Relaxed structures from a DFT study of the gas-phase abstraction Co(tmeda)Cl2 + H → Co(CH3N(CH2)CH2CH2N(CH3)CH3)Cl2 + H2; tmeda: tetramethylethylenediamine

They can include metastable forms and fragments. Learned potentials proposed many of the starting structures.

A free molecule (6 C, 2 Cl, 1 Co, 15 H and 2 N atoms, triplet), relaxed in ωB97X-D3(BJ):
26
pbc="F F F"
Co -0.534 0.742 1.241
C -0.187 2.141 -0.097
H 0.883 2.314 -0.23
H -0.813 3.018 0.087
N -0.763 1.115 -0.827
C -2.142 1.232 -1.307
H -2.602 0.237 -1.333
H -2.148 1.692 -2.31
H -2.722 1.839 -0.604
C 0.097 0.17 -1.559
H -0.338 -0.009 -2.553
H 1.081 0.636 -1.71
C 0.215 -1.142 -0.791
H 0.876 -1.845 -1.333
H -0.783 -1.596 -0.707
N 0.695 -0.886 0.574
C 2.124 -0.549 0.615
H 2.396 -0.297 1.647
H 2.742 -1.394 0.257
H 2.337 0.332 -0.005
C 0.436 -2.039 1.453
H -0.638 -2.261 1.454
H 0.734 -1.773 2.477
H 1.011 -2.924 1.123
Cl 0.579 1.524 2.956
Cl -2.535 -0.277 1.484
